Relaxed point defects in MgAl2C2 (P-3m1)

Each is one defect in a periodic cell, named by the atoms that it adds and removes. Nearby atoms may have rearranged, and its site needn't be the most stable one. Unless it was free, the lattice is the bulk crystal's, which may come from another functional.

One C vacancy (Al36C35Mg18, charge -3, atomic moments summing to 0.4 μB), loosely relaxed in r2SCAN+rVV10:
89
Lattice="10.1096 0 0 5.0548 8.7552 0 0 0 11.5443" pbc="T T T"
Mg 5.057 2.911 0.023
Mg 13.469 5.841 0.028
Mg 6.786 5.861 0.049
Mg 3.309 0.031 0.082
Mg 6.845 0.057 0.115
Mg 10.108 5.766 0.082
C 6.746 1.934 1.542
C 13.468 7.78 1.549
C 3.325 1.912 1.568
C 11.747 4.844 1.558
C 5.035 4.851 1.553
C 8.413 4.892 1.558
C 6.763 7.752 1.56
C 10.112 7.783 1.583
Al 1.396 1.036 1.93
Al 8.833 1.178 1.87
Al 10.035 3.629 1.946
Al 5.051 0.979 2.036
Al 3.334 3.871 2.023
Al 6.754 3.884 2.021
Al 5.055 6.829 2.022
Al 8.437 6.814 2.048
Al 11.796 6.8 2.036
Al 3.299 1.897 3.713
Al 6.839 1.898 3.684
Al 8.473 4.84 3.731
Al 11.722 4.831 3.719
Al 5.046 4.859 3.711
Al 6.739 7.845 3.727
Al 13.487 7.888 3.684
Al 10.117 7.787 3.753
Al 10.111 1.94 3.86
C 5.072 0.989 4.181
C 3.355 3.885 4.178
C 6.75 3.89 4.182
C 5.056 6.822 4.187
C 8.428 6.817 4.216
C 11.814 6.819 4.186
C 1.714 0.959 4.443
C 10.109 3.926 4.428
C 8.415 0.968 4.457
Mg 5.078 2.875 5.689
Mg 6.744 5.847 5.727
Mg 13.46 5.878 5.692
Mg 3.356 0.002 5.763
Mg 6.766 0.019 5.759
Mg 10.105 0.005 5.777
Mg 1.699 2.922 5.779
Mg 8.426 2.914 5.776
Mg 10.109 5.821 5.765
C 6.722 1.948 7.34
C 3.377 1.953 7.343
C 5.06 4.867 7.334
C 11.805 4.862 7.346
C 10.109 7.778 7.331
C 13.476 7.763 7.346
C 10.106 1.94 7.38
C 8.414 4.863 7.352
C 6.74 7.764 7.352
Al 1.685 0.976 7.791
Al 5.052 0.969 7.792
Al 8.425 0.974 7.79
Al 3.39 3.901 7.776
Al 6.734 3.893 7.786
Al 10.115 3.886 7.793
Al 5.056 6.804 7.787
Al 8.438 6.811 7.796
Al 11.791 6.807 7.792
Al 3.377 1.943 9.508
Al 6.724 1.929 9.504
Al 5.064 4.87 9.534
Al 8.429 4.878 9.503
Al 11.798 4.871 9.509
Al 6.761 7.774 9.499
Al 13.459 7.778 9.503
Al 10.108 1.944 9.556
Al 10.12 7.786 9.586
C 1.713 0.96 9.93
C 8.404 0.966 9.924
C 10.115 3.921 9.938
C 5.053 0.982 9.982
C 3.382 3.898 9.984
C 6.749 3.889 9.974
C 5.06 6.822 9.975
C 8.434 6.812 9.987
C 11.804 6.805 9.984
Mg 1.697 2.931 11.51
Mg 8.363 2.956 11.477
Mg 5.072 8.672 11.465

One Al vacancy (Al35C36Mg18, charge -2, atomic moments summing to 0.5 μB), relaxed in r2SCAN+rVV10:
89
Lattice="10.1096 0 0 5.0548 8.7552 0 0 0 11.5443" pbc="T T T"
Mg 10.117 0.052 0.021
Mg 8.475 2.901 0.023
Mg 11.741 2.893 0.032
Mg 6.817 0.043 0.057
Mg 3.272 0.05 0.074
Mg 10.105 5.718 0.081
C 10.1 1.939 1.343
C 5.05 4.862 1.538
C 3.336 1.938 1.595
C 6.753 1.943 1.584
C 8.441 4.845 1.578
C 11.77 4.837 1.594
C 6.734 7.802 1.576
C 10.109 7.782 1.586
C 13.482 7.794 1.58
Al 5.051 0.979 2.017
Al 3.365 3.893 2.024
Al 6.749 3.904 2.014
Al 5.066 6.815 2.013
Al 8.424 6.808 2.017
Al 11.797 6.804 2.017
Al 8.539 1.039 2.132
Al 1.541 1.052 2.183
Al 10.107 3.72 2.197
Al 3.375 1.941 3.742
Al 6.727 1.974 3.724
Al 5.055 4.864 3.747
Al 8.445 4.892 3.745
Al 11.784 4.878 3.747
Al 6.769 7.78 3.742
Al 10.109 7.779 3.743
Al 13.491 7.757 3.727
C 8.331 0.917 4.246
C 5.076 0.974 4.222
C 3.376 3.898 4.2
C 6.749 3.911 4.199
C 5.072 6.81 4.197
C 8.434 6.819 4.222
C 11.807 6.829 4.223
C 1.776 0.914 4.266
C 10.106 4.003 4.268
Mg 11.581 2.799 5.52
Mg 10.128 0.17 5.572
Mg 8.599 2.843 5.557
Mg 5.047 2.899 5.777
Mg 6.763 5.847 5.772
Mg 10.1 5.821 5.757
Mg 13.457 5.836 5.775
Mg 8.409 8.749 5.761
Mg 11.79 8.746 5.784
C 3.381 1.924 7.344
C 6.719 1.926 7.339
C 10.1 1.938 7.286
C 5.046 4.855 7.312
C 8.423 4.878 7.343
C 11.783 4.881 7.345
C 6.75 7.773 7.34
C 10.103 7.777 7.341
C 13.455 7.772 7.338
Al 3.335 3.871 7.742
Al 6.764 3.874 7.745
Al 5.052 6.835 7.746
Al 1.687 0.975 7.764
Al 5.052 0.952 7.813
Al 8.42 0.971 7.766
Al 10.111 3.891 7.764
Al 8.437 6.817 7.811
Al 11.776 6.817 7.813
Al 3.364 1.946 9.512
Al 6.741 1.945 9.51
Al 10.107 1.944 9.51
Al 5.052 4.861 9.466
Al 8.42 4.858 9.508
Al 11.794 4.857 9.511
Al 6.734 7.78 9.507
Al 13.48 7.782 9.509
Al 10.107 7.779 9.606
C 1.685 0.974 9.954
C 5.056 0.985 10.009
C 8.427 0.974 9.954
C 3.376 3.894 9.978
C 6.737 3.893 9.972
C 10.11 3.893 9.955
C 5.055 6.808 9.97
C 8.418 6.807 10.003
C 11.806 6.806 10.007
Mg 5.053 2.942 11.519
Mg 3.386 5.827 11.517
Mg 6.732 5.834 11.513

One interstitial C atom (Al36C37Mg18, charge +2), loosely relaxed in r2SCAN+rVV10:
91
Lattice="10.1096 0 0 5.0548 8.7552 0 0 0 11.5443" pbc="T T T"
Mg 10.105 5.836 0.021
Mg 13.478 5.837 0.019
Mg 8.673 8.605 0.044
Mg 11.792 8.749 0.02
Mg 5.074 2.928 0.082
Mg 8.402 2.928 0.088
Mg 11.798 3.232 0.056
Mg 6.738 5.798 0.079
Mg 14.902 8.599 0.051
C 6.731 1.945 1.591
C 3.394 1.964 1.605
C 10.06 1.969 1.625
C 5.057 4.857 1.588
C 8.411 4.86 1.588
C 11.788 4.865 1.588
C 6.732 7.749 1.594
C 10.108 7.776 1.582
C 13.47 7.777 1.584
Al 1.671 0.985 1.658
Al 11.793 6.809 2.046
Al 5.065 0.982 2.074
Al 8.405 0.984 2.078
Al 3.386 3.903 2.079
Al 6.739 3.889 2.078
Al 10.087 3.903 2.083
Al 5.054 6.79 2.076
Al 8.422 6.794 2.074
Al 3.301 1.907 3.747
Al 10.165 1.91 3.75
Al 6.736 7.863 3.741
Al 6.734 1.945 3.781
Al 5.057 4.862 3.778
Al 8.417 4.864 3.781
Al 11.792 4.863 3.76
Al 10.11 7.78 3.761
Al 13.476 7.779 3.762
C 5.044 0.975 4.228
C 8.433 0.973 4.236
C 3.368 3.887 4.23
C 6.741 3.893 4.246
C 10.114 3.891 4.241
C 5.064 6.822 4.225
C 8.419 6.824 4.226
C 11.797 6.811 4.222
C 1.683 0.976 4.417
Mg 11.794 2.934 5.74
Mg 6.738 5.845 5.749
Mg 10.125 5.832 5.745
Mg 13.467 5.836 5.745
Mg 8.449 8.737 5.731
Mg 11.802 8.74 5.749
Mg 15.144 8.74 5.736
Mg 5.05 2.915 5.751
Mg 8.417 2.92 5.75
C 6.742 1.935 7.337
C 8.425 4.847 7.344
C 5.049 4.852 7.337
C 11.791 4.861 7.323
C 10.115 7.77 7.318
C 13.471 7.771 7.32
C 3.384 1.943 7.389
C 10.104 1.938 7.406
C 6.739 7.739 7.382
Al 1.694 0.951 7.687
Al 5.085 0.948 7.766
Al 8.406 0.95 7.774
Al 3.365 3.916 7.766
Al 6.739 3.885 7.794
Al 10.117 3.911 7.772
Al 5.023 6.788 7.763
Al 8.462 6.785 7.759
Al 11.796 6.804 7.76
Al 6.741 1.943 9.539
Al 3.525 2.028 9.469
Al 9.967 2.025 9.487
Al 5.055 4.855 9.536
Al 8.423 4.853 9.537
Al 11.794 4.887 9.486
Al 6.742 7.58 9.46
Al 10.133 7.762 9.484
Al 13.456 7.764 9.484
C 1.718 0.928 9.771
C 5.064 0.947 10.007
C 8.427 0.948 10.011
C 3.355 3.904 10.009
C 6.742 3.89 10.004
C 10.131 3.904 10.016
C 5.036 6.814 10.007
C 8.453 6.811 10.008
C 11.799 6.808 9.979
C 1.659 1.007 11.07

One interstitial C atom (Al36C37Mg18, charge +4), relaxed in r2SCAN+rVV10:
91
Lattice="10.1096 0 0 5.0548 8.7552 0 0 0 11.5443" pbc="T T T"
C 3.402 1.962 1.519
C 6.7 1.966 1.524
C 5.054 4.816 1.528
C 8.395 4.843 1.545
C 10.111 7.804 1.55
C 11.816 4.848 1.55
C 6.387 7.987 1.632
C 13.804 7.972 1.637
C 15.15 8.746 1.611
C 10.108 1.538 1.653
Al 5.055 0.998 2.043
Al 3.393 3.877 2.044
Al 6.716 3.876 2.045
Al 10.109 3.942 2.046
Al 8.471 6.781 2.047
Al 11.773 6.795 2.046
Al 1.847 1.067 2.159
Al 8.257 1.071 2.165
Al 5.056 6.617 2.162
Al 8.402 4.85 3.755
Al 11.816 4.853 3.751
Al 10.113 7.804 3.75
Al 10.109 1.907 3.874
Al 3.424 1.975 3.868
Al 6.68 1.978 3.874
Al 5.054 4.796 3.871
Al 6.708 7.801 3.878
Al 13.512 7.801 3.877
C 10.112 3.874 4.129
C 8.409 6.822 4.125
C 11.821 6.825 4.134
C 5.056 0.967 4.249
C 3.366 3.895 4.249
C 6.747 3.897 4.249
C 1.725 0.997 4.253
C 8.388 1 4.262
C 5.06 6.767 4.259
Mg 3.397 0.023 5.812
Mg 6.716 0.02 5.811
Mg 1.716 2.93 5.811
Mg 8.394 2.926 5.813
Mg 3.376 5.805 5.811
Mg 6.73 5.804 5.812
Mg 10.113 5.834 5.781
Mg 5.052 2.918 5.906
Mg 15.16 8.753 5.9
C 3.373 1.946 7.328
C 6.729 1.947 7.331
C 10.106 1.949 7.308
C 5.052 4.853 7.33
C 8.427 4.864 7.298
C 11.787 4.865 7.298
C 6.742 7.775 7.308
C 10.108 7.773 7.297
C 13.473 7.777 7.31
Al 1.693 0.977 7.79
Al 5.056 0.961 7.801
Al 8.417 0.979 7.792
Al 3.361 3.898 7.8
Al 6.752 3.898 7.8
Al 10.111 3.904 7.758
Al 5.056 6.8 7.791
Al 8.437 6.804 7.757
Al 11.787 6.805 7.761
Al 3.382 1.952 9.473
Al 6.728 1.952 9.475
Al 10.109 2.002 9.465
Al 5.056 4.848 9.474
Al 8.44 4.873 9.498
Al 11.783 4.873 9.498
Al 6.788 7.752 9.463
Al 10.11 7.768 9.501
Al 13.435 7.755 9.462
C 1.688 0.975 9.955
C 5.059 0.97 9.967
C 8.431 0.976 9.954
C 3.368 3.898 9.965
C 6.752 3.899 9.964
C 10.115 3.904 9.998
C 5.06 6.812 9.954
C 8.437 6.81 9.998
C 11.793 6.811 9.998
Mg 0.007 0.001 11.081
Mg 3.427 0.082 11.452
Mg 6.688 0.079 11.453
Mg 1.789 2.935 11.45
Mg 5.054 2.916 11.53
Mg 8.322 2.937 11.452
Mg 3.414 5.749 11.453
Mg 6.704 5.742 11.452
Mg 10.118 5.841 11.496

One interstitial C atom (Al36C37Mg18, charge -2), loosely relaxed in r2SCAN+rVV10:
91
Lattice="10.1096 0 0 5.0548 8.7552 0 0 0 11.5443" pbc="T T T"
Mg 5.069 2.906 0.001
Mg 13.48 5.873 0.01
Mg 15.135 8.74 0.09
C 10.18 2.32 0.483
C 6.749 7.775 1.548
C 6.72 1.945 1.572
C 3.358 1.953 1.587
C 8.413 4.845 1.588
C 5.059 4.866 1.578
C 11.806 4.852 1.592
C 13.456 7.746 1.562
C 10.107 7.779 1.571
Al 10.119 3.758 1.815
C 10.044 1.722 1.914
Al 5.046 0.968 2.043
Al 8.438 6.797 2.035
Al 11.78 6.793 2.044
Al 8.341 0.91 2.139
Al 1.693 0.956 2.098
Al 3.392 3.91 2.086
Al 6.733 3.897 2.078
Al 5.057 6.815 2.052
Al 8.49 4.823 3.724
Al 11.737 4.828 3.732
Al 3.365 1.942 3.787
Al 6.723 1.947 3.807
Al 10.092 1.945 3.816
Al 5.062 4.869 3.777
Al 13.465 7.749 3.803
Al 6.757 7.776 3.783
Al 10.109 7.779 3.797
C 5.05 0.979 4.228
C 3.373 3.9 4.216
C 6.753 3.897 4.217
C 5.066 6.81 4.208
C 8.435 6.79 4.21
C 11.788 6.786 4.225
C 1.725 0.949 4.283
C 8.372 0.933 4.291
C 10.12 3.892 4.333
Mg 3.315 0.035 5.812
Mg 6.806 0.034 5.825
Mg 10.114 0.024 5.794
Mg 5.04 2.917 5.794
Mg 8.466 2.919 5.792
Mg 11.748 2.909 5.782
Mg 6.792 5.817 5.761
Mg 10.112 5.782 5.794
Mg 13.432 5.799 5.77
C 10.111 1.949 7.122
C 3.372 1.95 7.327
C 6.748 1.946 7.338
C 5.051 4.851 7.333
C 8.401 4.869 7.3
C 11.819 4.874 7.307
C 6.725 7.781 7.31
C 10.104 7.781 7.339
C 13.489 7.786 7.325
Al 1.603 1.023 7.835
Al 5.062 0.972 7.782
Al 8.525 1.025 7.845
Al 10.117 3.827 7.807
Al 3.37 3.889 7.784
Al 6.742 3.891 7.78
Al 5.056 6.803 7.764
Al 8.413 6.818 7.779
Al 11.805 6.824 7.782
Al 3.38 1.923 9.473
Al 6.743 1.924 9.48
Al 5.057 4.867 9.515
Al 8.426 4.882 9.463
Al 11.796 4.888 9.462
Al 6.73 7.793 9.49
Al 10.105 7.779 9.513
Al 13.487 7.794 9.496
C 10.116 4.005 9.802
C 1.734 0.951 9.879
C 8.406 0.957 9.917
C 5.064 0.973 9.98
C 3.385 3.894 9.977
C 6.741 3.892 9.98
C 5.058 6.81 9.986
C 8.416 6.819 9.968
C 11.807 6.825 9.978
Al 10.135 2.027 10.083
Mg 3.329 0.003 11.526
Mg 8.2 3.003 11.541
Mg 1.974 3.052 11.543
Mg 10.111 5.789 11.491
Mg 6.742 5.863 11.542
Mg 11.798 8.745 11.519

One interstitial C atom (Al36C37Mg18, charge -4), relaxed in r2SCAN+rVV10:
91
Lattice="10.1096 0 0 5.0548 8.7552 0 0 0 11.5443" pbc="T T T"
Mg 5.055 2.919 0.03
Mg 10.107 5.834 0.077
C 10.108 2.06 1.064
C 6.841 7.722 1.054
C 13.371 7.72 1.076
C 3.309 1.911 1.605
C 6.794 1.907 1.599
C 5.051 4.932 1.594
C 8.422 4.859 1.572
C 11.787 4.859 1.577
C 10.106 7.776 1.576
Al 1.452 0.835 1.818
Al 8.66 0.832 1.812
Al 5.054 7.086 1.799
Al 10.112 3.782 2.013
Al 8.332 6.867 2.009
Al 11.883 6.862 2.015
Al 5.056 0.984 2.061
Al 3.381 3.891 2.062
Al 6.731 3.888 2.063
C 5.055 8.745 2.884
Al 3.283 1.897 3.749
Al 8.434 4.871 3.703
Al 11.785 4.868 3.704
Al 10.109 7.774 3.702
Al 6.832 1.892 3.754
Al 5.054 4.978 3.758
Al 10.11 1.669 3.956
Al 6.502 7.917 3.963
Al 13.715 7.911 3.956
C 5.059 0.982 4.188
C 10.114 3.828 4.174
C 3.378 3.898 4.189
C 6.744 3.898 4.194
C 11.856 6.847 4.16
C 8.369 6.851 4.166
C 1.792 1.037 4.681
C 8.324 1.034 4.701
C 5.057 6.693 4.723
Mg 5.056 2.922 5.689
Mg 10.11 5.838 5.736
Mg 3.404 0.023 5.773
Mg 6.71 0.017 5.774
Mg 1.716 2.939 5.773
Mg 8.399 2.941 5.775
Mg 3.371 5.799 5.781
Mg 6.747 5.798 5.779
Mg 15.156 8.749 6.026
C 8.405 4.852 7.289
C 11.808 4.851 7.29
C 10.107 7.799 7.285
C 10.105 1.949 7.392
C 3.398 1.96 7.414
C 6.703 1.962 7.421
C 5.052 4.82 7.423
C 6.744 7.777 7.393
C 13.469 7.775 7.398
Al 1.713 0.989 7.804
Al 5.055 0.994 7.813
Al 8.396 0.99 7.803
Al 3.389 3.88 7.815
Al 6.722 3.881 7.816
Al 10.111 3.893 7.776
Al 5.057 6.776 7.8
Al 8.427 6.812 7.776
Al 11.796 6.812 7.778
Al 3.369 1.944 9.533
Al 6.738 1.944 9.535
Al 10.109 1.98 9.509
Al 5.054 4.863 9.534
Al 8.442 4.873 9.495
Al 11.775 4.874 9.497
Al 6.769 7.765 9.511
Al 10.11 7.76 9.498
Al 13.453 7.766 9.509
C 1.695 0.983 9.915
C 8.422 0.98 9.918
C 10.112 3.934 9.89
C 5.06 6.806 9.919
C 8.462 6.792 9.889
C 11.766 6.794 9.896
C 5.057 0.955 10.024
C 3.356 3.904 10.019
C 6.759 3.903 10.021
Mg 0.007 0.012 11.286
Mg 8.421 2.952 11.537
Mg 11.795 2.95 11.536
Mg 6.767 5.813 11.533
Mg 13.444 5.817 11.534
Mg 8.456 8.741 11.536
Mg 11.76 8.736 11.536

One interstitial C atom (Al36C37Mg18, charge +1, atomic moments summing to 0.5 μB), loosely relaxed in r2SCAN+rVV10:
91
Lattice="10.1096 0 0 5.0548 8.7552 0 0 0 11.5443" pbc="T T T"
Mg 11.795 3.263 0.043
Mg 3.381 5.839 0.023
Mg 10.093 5.838 0.025
Mg 8.628 8.609 0.037
Mg 14.953 8.597 0.042
Mg 11.794 8.744 0.02
Mg 5.063 2.912 0.069
Mg 8.414 2.911 0.074
Mg 6.739 5.818 0.067
Al 1.672 0.992 1.594
C 6.732 1.937 1.587
C 3.407 1.953 1.626
C 10.05 1.961 1.644
C 5.055 4.854 1.588
C 8.414 4.857 1.587
C 11.789 4.858 1.595
C 6.732 7.743 1.62
C 10.106 7.769 1.579
C 13.471 7.769 1.579
Al 11.793 6.804 2.048
Al 5.068 0.972 2.078
Al 8.406 0.974 2.081
Al 3.39 3.89 2.084
Al 6.739 3.884 2.065
Al 10.085 3.892 2.088
Al 5.06 6.788 2.084
Al 8.416 6.792 2.083
Al 3.298 1.892 3.743
Al 10.17 1.895 3.744
Al 6.735 7.868 3.732
Al 6.735 1.943 3.781
Al 5.056 4.856 3.783
Al 8.418 4.86 3.785
Al 11.792 4.857 3.765
Al 10.109 7.774 3.77
Al 13.476 7.775 3.769
C 5.05 0.967 4.235
C 8.428 0.965 4.24
C 3.366 3.879 4.232
C 6.741 3.889 4.242
C 10.116 3.885 4.242
C 5.059 6.815 4.229
C 8.423 6.817 4.231
C 11.797 6.806 4.224
C 1.684 0.973 4.435
Mg 6.738 5.868 5.75
Mg 5.049 8.736 5.747
Mg 8.432 8.733 5.744
Mg 6.745 0.001 5.765
Mg 1.683 2.915 5.751
Mg 5.034 2.901 5.753
Mg 8.438 2.908 5.754
Mg 10.124 5.827 5.753
Mg 13.468 5.834 5.753
C 6.74 1.933 7.344
C 5.047 4.849 7.338
C 8.426 4.845 7.342
C 11.791 4.87 7.327
C 6.739 7.729 7.336
C 10.108 7.776 7.327
C 13.476 7.778 7.328
C 3.383 1.947 7.37
C 10.101 1.943 7.382
Al 1.692 0.949 7.696
Al 5.07 0.961 7.783
Al 8.418 0.965 7.788
Al 3.365 3.91 7.774
Al 6.739 3.885 7.786
Al 10.116 3.906 7.78
Al 5.034 6.787 7.761
Al 8.451 6.783 7.758
Al 11.796 6.818 7.767
Al 6.744 7.626 9.446
Al 6.741 1.944 9.537
Al 3.451 2.009 9.484
Al 10.039 2.003 9.5
Al 5.056 4.853 9.532
Al 8.421 4.851 9.532
Al 11.794 4.901 9.481
Al 10.124 7.768 9.489
Al 13.466 7.769 9.488
C 1.71 0.88 9.734
C 5.049 0.959 10.003
C 8.441 0.958 10.007
C 3.353 3.91 10.002
C 6.742 3.889 10.003
C 10.133 3.911 10
C 5.045 6.811 10.002
C 8.446 6.807 10.005
C 11.799 6.822 9.98
C 1.661 1.158 11.068

One interstitial C atom (Al36C37Mg18, charge +3, atomic moments summing to 0.5 μB), loosely relaxed in r2SCAN+rVV10:
91
Lattice="10.1096 0 0 5.0548 8.7552 0 0 0 11.5443" pbc="T T T"
C 3.395 1.958 1.531
C 6.705 1.961 1.537
C 5.052 4.823 1.538
C 8.4 4.846 1.554
C 11.809 4.852 1.555
C 10.109 7.796 1.554
C 6.447 7.947 1.649
C 15.145 8.741 1.61
C 10.106 1.609 1.653
C 13.74 7.932 1.654
Al 5.054 0.991 2.042
Al 3.387 3.879 2.042
Al 6.72 3.879 2.044
Al 10.109 3.9 2.043
Al 8.432 6.804 2.041
Al 11.812 6.819 2.037
Al 1.827 1.056 2.156
Al 8.275 1.061 2.166
Al 5.055 6.635 2.167
Al 11.805 4.861 3.746
Al 10.112 7.79 3.745
Al 10.11 1.91 3.843
Al 8.411 4.856 3.75
Al 6.708 7.8 3.841
Al 13.511 7.8 3.848
Al 3.418 1.972 3.858
Al 6.685 1.975 3.863
Al 5.054 4.8 3.863
C 10.114 3.876 4.149
C 8.412 6.823 4.143
C 5.057 0.965 4.242
C 3.364 3.897 4.243
C 6.749 3.897 4.245
C 11.816 6.824 4.151
C 1.722 0.995 4.257
C 8.392 0.998 4.264
C 5.06 6.77 4.266
Mg 3.391 0.009 5.795
Mg 6.722 0.008 5.798
Mg 1.703 2.932 5.796
Mg 8.408 2.925 5.8
Mg 3.37 5.817 5.8
Mg 6.737 5.818 5.8
Mg 10.114 5.837 5.771
Mg 5.051 2.915 5.893
Mg 5.055 8.754 5.871
C 3.378 1.948 7.33
C 6.728 1.949 7.332
C 10.107 1.948 7.311
C 5.052 4.85 7.333
C 8.428 4.865 7.3
C 11.788 4.865 7.3
C 6.742 7.776 7.311
C 10.109 7.773 7.3
C 13.474 7.777 7.314
Al 1.696 0.979 7.784
Al 5.057 0.958 7.798
Al 8.417 0.979 7.786
Al 3.359 3.899 7.798
Al 6.754 3.899 7.798
Al 10.112 3.906 7.763
Al 5.057 6.799 7.787
Al 8.438 6.804 7.763
Al 11.788 6.805 7.766
Al 3.382 1.951 9.479
Al 6.729 1.952 9.481
Al 10.109 1.998 9.459
Al 5.056 4.85 9.48
Al 8.438 4.872 9.504
Al 11.784 4.872 9.503
Al 6.785 7.756 9.46
Al 10.111 7.769 9.504
Al 13.439 7.759 9.463
C 1.688 0.976 9.951
C 5.06 0.97 9.973
C 8.432 0.977 9.953
C 3.369 3.898 9.971
C 6.751 3.898 9.971
C 10.115 3.905 9.987
C 5.061 6.815 9.953
C 8.438 6.81 9.988
C 11.793 6.809 9.987
Mg 0.012 0.008 11.107
Mg 3.413 0.065 11.464
Mg 6.703 0.064 11.466
Mg 1.765 2.925 11.462
Mg 5.053 2.915 11.537
Mg 8.347 2.926 11.466
Mg 3.406 5.771 11.465
Mg 6.706 5.768 11.465
Mg 10.12 5.843 11.527

One interstitial C atom (Al36C37Mg18, charge -3, atomic moments summing to 0.6 μB), loosely relaxed in r2SCAN+rVV10:
91
Lattice="10.1096 0 0 5.0548 8.7552 0 0 0 11.5443" pbc="T T T"
Mg 5.056 2.92 0.02
Mg 10.108 5.838 0.06
C 10.107 2.048 1.145
C 6.82 7.731 1.142
C 13.392 7.729 1.158
C 3.322 1.916 1.598
C 6.782 1.914 1.594
C 5.051 4.911 1.589
C 8.423 4.863 1.568
C 11.787 4.863 1.573
C 10.106 7.774 1.574
Al 1.516 0.878 1.868
Al 8.597 0.875 1.862
Al 5.054 7.001 1.852
Al 10.112 3.814 2.018
Al 11.862 6.85 2.021
Al 8.355 6.854 2.018
Al 5.056 0.976 2.052
Al 3.373 3.891 2.052
Al 6.738 3.89 2.052
C 5.055 8.746 2.883
Al 3.304 1.908 3.744
Al 6.808 1.904 3.747
Al 8.427 4.868 3.714
Al 11.792 4.866 3.714
Al 10.109 7.78 3.714
Al 5.053 4.946 3.752
Al 10.11 1.754 3.902
Al 6.565 7.875 3.91
Al 13.652 7.871 3.904
C 5.059 0.982 4.193
C 10.114 3.847 4.179
C 3.378 3.895 4.193
C 6.742 3.895 4.198
C 8.382 6.843 4.172
C 11.844 6.84 4.168
C 1.771 1.027 4.599
C 8.346 1.025 4.615
C 5.058 6.707 4.639
Mg 5.057 2.919 5.705
Mg 10.109 5.835 5.747
Mg 3.392 0.026 5.774
Mg 6.721 0.022 5.774
Mg 1.717 2.928 5.775
Mg 8.396 2.931 5.776
Mg 3.381 5.802 5.782
Mg 6.732 5.8 5.781
Mg 10.105 0 5.968
C 8.408 4.854 7.297
C 11.805 4.853 7.298
C 10.106 7.795 7.294
C 10.106 1.946 7.378
C 3.39 1.954 7.397
C 6.712 1.956 7.4
C 5.052 4.83 7.404
C 6.74 7.779 7.379
C 13.471 7.777 7.382
Al 1.706 0.985 7.807
Al 5.055 0.99 7.808
Al 8.404 0.986 7.805
Al 3.386 3.881 7.812
Al 6.725 3.882 7.813
Al 10.11 3.89 7.778
Al 5.056 6.786 7.803
Al 8.424 6.813 7.778
Al 11.797 6.812 7.779
Al 3.368 1.944 9.532
Al 6.741 1.943 9.533
Al 10.109 1.97 9.506
Al 5.054 4.866 9.532
Al 8.44 4.873 9.498
Al 11.778 4.873 9.499
Al 6.76 7.77 9.507
Al 10.11 7.765 9.502
Al 13.46 7.77 9.506
C 1.692 0.98 9.93
C 8.426 0.978 9.933
C 10.113 3.924 9.909
C 5.059 6.809 9.932
C 8.453 6.799 9.91
C 11.775 6.8 9.913
C 5.058 0.96 10.016
C 3.36 3.903 10.013
C 6.757 3.901 10.013
Mg 0.005 0.005 11.343
Mg 11.783 2.949 11.534
Mg 8.434 2.952 11.534
Mg 6.772 5.824 11.532
Mg 13.444 5.827 11.533
Mg 8.444 8.735 11.535
Mg 11.771 8.731 11.535

One interstitial Mg atom (Al36C36Mg19, charge +2), loosely relaxed in r2SCAN+rVV10:
91
Lattice="10.1096 0 0 5.0548 8.7552 0 0 0 11.5443" pbc="T T T"
Mg 5.067 2.925 0.004
Mg 8.412 2.925 0.003
Mg 6.74 5.814 -0.001
Mg 1.67 0.906 0.196
C 3.309 1.908 1.54
C 6.735 1.941 1.569
C 10.163 1.904 1.555
C 5.05 4.857 1.568
C 8.421 4.858 1.564
C 11.791 4.869 1.575
C 6.733 7.846 1.588
C 10.119 7.771 1.581
C 13.461 7.77 1.582
Al 6.74 3.89 2.021
Al 8.413 6.812 2.049
Al 11.795 6.806 2.037
Al 5.038 0.986 2.058
Al 8.439 0.984 2.059
Al 3.375 3.868 2.056
Al 10.107 3.87 2.053
Al 5.066 6.811 2.053
Al 1.691 0.999 2.377
Al 6.737 1.954 3.749
Al 5.065 4.856 3.75
Al 8.413 4.858 3.749
Al 11.792 4.867 3.754
Al 6.738 7.736 3.839
Al 10.114 7.775 3.754
Al 13.473 7.776 3.754
Al 3.412 1.967 3.888
Al 10.066 1.967 3.878
C 5.069 0.969 4.218
C 8.414 0.97 4.219
C 3.376 3.906 4.217
C 6.743 3.892 4.232
C 10.108 3.906 4.217
C 5.049 6.803 4.221
C 8.435 6.804 4.221
C 11.797 6.809 4.211
C 1.689 0.979 4.343
Mg 6.739 0.021 5.74
Mg 3.397 5.819 5.739
Mg 10.082 5.819 5.74
Mg 5.109 2.946 5.816
Mg 8.37 2.944 5.813
Mg 11.79 2.951 5.814
Mg 6.738 5.788 5.801
Mg 8.444 8.721 5.806
Mg 15.143 8.726 5.804
C 3.381 1.946 7.305
C 6.735 1.945 7.333
C 10.092 1.943 7.306
C 11.789 4.842 7.298
C 5.057 4.851 7.336
C 8.415 4.852 7.336
C 6.734 7.759 7.309
C 10.1 7.773 7.298
C 13.48 7.774 7.297
Al 11.794 6.796 7.677
Al 1.686 0.971 7.751
Al 5.056 0.977 7.774
Al 8.423 0.979 7.774
Al 3.382 3.882 7.778
Al 6.74 3.889 7.827
Al 10.096 3.88 7.778
Al 5.063 6.794 7.776
Al 8.414 6.795 7.778
Al 11.793 4.904 9.416
Al 10.158 7.745 9.407
Al 13.427 7.745 9.403
Al 3.382 1.944 9.51
Al 6.74 1.932 9.516
Al 10.099 1.942 9.51
Al 5.045 4.863 9.519
Al 8.432 4.861 9.518
Al 6.739 7.768 9.503
C 1.691 0.975 9.777
C 5.069 0.943 9.975
C 8.42 0.942 9.974
C 3.356 3.905 9.979
C 6.743 3.89 9.986
C 10.13 3.902 9.976
C 5.033 6.817 9.977
C 8.451 6.815 9.976
C 11.797 6.801 9.954
Mg 6.735 0.011 11.54
Mg 11.802 3.397 11.5
Mg 3.368 5.815 11.534
Mg 10.111 5.818 11.535
Mg 8.901 8.498 11.482
Mg 14.676 8.483 11.487
